Relaxed structures: AgCd2GaO4

Films of AgCd2GaO4 with (100) faces were cut to different thicknesses. Each has the bulk's composition, and bare surfaces. Indices refer to the conventional cell of the ordered crystal (I-42m). The in-plane lattice was held at the bulk's, and all atoms relaxed.

AgCd2GaO4 (I-42m), relaxed in PBEsol:
{"group": "I-42m", "cell": {"a": 5.116, "c": 8.981}, "sites": [["Ag", "2a", 0, 0, 0], ["Cd", "4d", 0, 0.5, 0.25], ["Ga", "2b", 0, 0, 0.5], ["O", "8i", 0.2109, 0.2109, 0.6173]]}

The (100) surface of AgCd2GaO4 (I-42m), 5.1 Å film, relaxed in r2SCAN:
16
Lattice="5.1824 0 0 0 8.8266 0 0 0 17.7163" pbc="T T F"
O 1.925 1.529 6.81
O 3.258 7.297 6.81
Ag 2.591 4.413 7.235
Ga 2.591 0 7.528
Cd 0.228 1.853 7.958
Cd 4.954 6.974 7.958
O 3.795 0.773 8.801
O 1.387 8.054 8.801
O 1.204 3.64 8.915
O 3.978 5.186 8.915
Cd 2.82 2.561 9.758
Cd 2.363 6.266 9.758
Ga 0 4.413 10.188
Ag 0 0 10.481
O 4.516 2.884 10.907
O 0.667 5.943 10.907

The (100) surface of AgCd2GaO4 (I-42m), 5.1 Å film, relaxed in PBEsol:
16
Lattice="5.1157 0 0 0 8.9811 0 0 0 17.7163" pbc="T T F"
O 1.817 1.456 6.737
O 3.298 7.525 6.737
Ag 2.558 4.491 7.41
Ga 2.558 0 7.525
Cd 0.174 1.859 7.891
Cd 4.942 7.123 7.891
O 3.673 0.88 8.829
O 1.443 8.101 8.829
O 1.115 3.61 8.888
O 4.001 5.371 8.888
Cd 2.731 2.632 9.825
Cd 2.384 6.349 9.825
Ga 0 4.491 10.191
Ag 0 0 10.306
O 4.375 3.034 10.979
O 0.74 5.947 10.979

The (100) surface of AgCd2GaO4 (I-42m), 7.7 Å film, relaxed in r2SCAN:
24
Lattice="5.1824 0 0 0 8.8266 0 0 0 20.2743" pbc="T T F"
O 1.723 1.327 6.463
O 3.459 7.5 6.463
Ga 2.591 0 7.301
Cd 0.103 1.797 7.566
Cd 5.079 7.03 7.566
Ag 2.591 4.413 8.293
O 3.669 0.946 8.595
O 1.514 7.88 8.595
O 0.976 3.259 9.061
O 4.206 5.568 9.061
Ag 0 0 10.137
Cd 2.591 2.014 10.137
Ga 0 4.413 10.137
Cd 2.591 6.813 10.137
O 4.206 3.259 11.213
O 0.976 5.568 11.213
O 1.514 0.946 11.679
O 3.669 7.88 11.679
Ag 2.591 4.413 11.981
Cd 5.079 1.797 12.708
Cd 0.103 7.03 12.708
Ga 2.591 0 12.974
O 3.459 1.327 13.811
O 1.723 7.5 13.811

The (100) surface of AgCd2GaO4 (I-42m), 7.7 Å film, relaxed in PBEsol:
24
Lattice="5.1157 0 0 0 8.9811 0 0 0 20.2743" pbc="T T F"
O 1.68 1.31 6.439
O 3.435 7.671 6.439
Ga 2.558 0 7.297
Cd 0.109 1.796 7.583
Cd 5.007 7.185 7.583
Ag 2.558 4.491 8.505
O 3.614 0.964 8.615
O 1.502 8.017 8.615
O 0.941 3.311 9.033
O 4.174 5.67 9.033
Ag 0 0 10.137
Cd 2.558 2.046 10.137
Ga 0 4.491 10.137
Cd 2.558 6.935 10.137
O 4.174 3.311 11.242
O 0.941 5.67 11.242
O 1.502 0.964 11.66
O 3.614 8.017 11.66
Ag 2.558 4.491 11.77
Cd 5.007 1.796 12.691
Cd 0.109 7.185 12.691
Ga 2.558 0 12.978
O 3.435 1.31 13.836
O 1.68 7.671 13.836

The (100) surface of AgCd2GaO4 (I-42m), 10.2 Å film, relaxed in r2SCAN:
32
Lattice="5.1824 0 0 0 8.8266 0 0 0 22.8324" pbc="T T F"
O 1.838 1.434 6.59
O 3.344 7.393 6.59
Ga 2.591 0 7.383
Cd 0.141 1.757 7.664
Cd 5.042 7.07 7.664
Ag 2.591 4.413 7.868
O 3.744 0.836 8.678
O 1.439 7.991 8.678
O 1.04 3.319 9.008
O 4.142 5.507 9.008
Cd 2.599 2.1 10.05
Ga 0 4.413 10.073
Cd 2.583 6.727 10.05
Ag 0 0 10.404
O 4.14 3.298 11.116
O 1.042 5.528 11.116
O 1.549 1.115 11.716
O 3.633 7.712 11.716
Ag 2.591 4.413 12.429
Ga 2.591 0 12.759
Cd 0.008 2.314 12.782
Cd 5.174 6.513 12.782
O 3.632 1.094 13.824
O 1.551 7.733 13.824
O 1.153 3.577 14.154
O 4.03 5.249 14.154
Ag 0 0 14.964
Cd 2.732 2.657 15.168
Cd 2.451 6.17 15.168
Ga 0 4.413 15.45
O 4.429 2.979 16.242
O 0.753 5.847 16.242

The (100) surface of AgCd2GaO4 (I-42m), 10.2 Å film, relaxed in PBEsol:
32
Lattice="5.1157 0 0 0 8.9811 0 0 0 22.8324" pbc="T T F"
O 1.719 1.343 6.495
O 3.397 7.638 6.495
Ga 2.558 0 7.347
Cd 0.104 1.763 7.611
Cd 5.012 7.218 7.611
Ag 2.558 4.491 8.389
O 3.639 0.919 8.669
O 1.477 8.062 8.669
O 0.945 3.314 9.005
O 4.171 5.667 9.005
Cd 2.546 2.115 10.094
Ga 0 4.491 10.1
Cd 2.57 6.866 10.094
Ag 0 0 10.26
O 4.025 3.41 11.146
O 1.09 5.572 11.146
O 1.467 1.081 11.687
O 3.648 7.9 11.687
Ag 2.558 4.491 12.572
Ga 2.558 0 12.733
Cd 5.103 2.375 12.738
Cd 0.012 6.606 12.738
O 3.503 1.176 13.827
O 1.613 7.805 13.827
O 1.081 3.571 14.164
O 4.035 5.41 14.164
Ag 0 0 14.443
Cd 2.662 2.728 15.222
Cd 2.454 6.253 15.222
Ga 0 4.491 15.485
O 4.277 3.147 16.338
O 0.839 5.834 16.338

The (100) surface of AgCd2GaO4 (I-42m), 12.8 Å film, relaxed in r2SCAN:
40
Lattice="5.1824 0 0 0 8.8266 0 0 0 25.3904" pbc="T T F"
O 1.809 1.401 6.532
O 3.374 7.426 6.532
Ga 2.591 0 7.35
Cd 0.121 1.759 7.595
Cd 5.061 7.067 7.595
Ag 2.591 4.413 8.004
O 3.722 0.876 8.638
O 1.461 7.951 8.638
O 0.992 3.29 8.995
O 4.19 5.537 8.995
Cd 2.611 2.131 10.037
Cd 2.571 6.695 10.037
Ga 0 4.413 10.08
Ag 0 0 10.305
O 4.074 3.382 11.142
O 1.108 5.444 11.142
O 1.537 1.098 11.649
O 3.646 7.728 11.649
Ga 2.591 0 12.695
Cd 0 2.29 12.695
Ag 2.591 4.413 12.695
Cd 0 6.537 12.695
O 3.646 1.098 13.741
O 1.537 7.728 13.741
O 1.108 3.382 14.249
O 4.074 5.444 14.249
Ag 0 0 15.085
Ga 0 4.413 15.311
Cd 2.571 2.131 15.353
Cd 2.611 6.695 15.353
O 4.19 3.29 16.395
O 0.992 5.537 16.395
O 1.461 0.876 16.753
O 3.722 7.951 16.753
Ag 2.591 4.413 17.386
Cd 5.061 1.759 17.795
Cd 0.121 7.067 17.795
Ga 2.591 0 18.04
O 3.374 1.401 18.858
O 1.809 7.426 18.858

The (100) surface of AgCd2GaO4 (I-42m), 12.8 Å film, relaxed in PBEsol:
40
Lattice="5.1157 0 0 0 8.9811 0 0 0 25.3904" pbc="T T F"
O 1.73 1.351 6.498
O 3.386 7.63 6.498
Ga 2.558 0 7.351
Cd 0.11 1.769 7.61
Cd 5.006 7.212 7.61
Ag 2.558 4.491 8.365
O 3.644 0.921 8.665
O 1.472 8.06 8.665
O 0.94 3.32 9.009
O 4.176 5.661 9.009
Cd 2.573 2.151 10.082
Ga 0 4.491 10.116
Cd 2.543 6.83 10.082
Ag 0 0 10.256
O 4.005 3.447 11.177
O 1.11 5.534 11.177
O 1.489 1.093 11.645
O 3.627 7.888 11.645
Ga 2.558 0 12.695
Cd 0 2.322 12.695
Ag 2.558 4.491 12.695
Cd 0 6.659 12.695
O 3.627 1.093 13.745
O 1.489 7.888 13.745
O 1.11 3.447 14.213
O 4.005 5.534 14.213
Ag 0 0 15.135
Cd 2.543 2.151 15.309
Ga 0 4.491 15.274
Cd 2.573 6.83 15.309
O 4.176 3.32 16.381
O 0.94 5.661 16.381
O 1.472 0.921 16.725
O 3.644 8.06 16.725
Ag 2.558 4.491 17.026
Cd 5.006 1.769 17.78
Cd 0.11 7.212 17.78
Ga 2.558 0 18.04
O 3.386 1.351 18.892
O 1.73 7.63 18.892
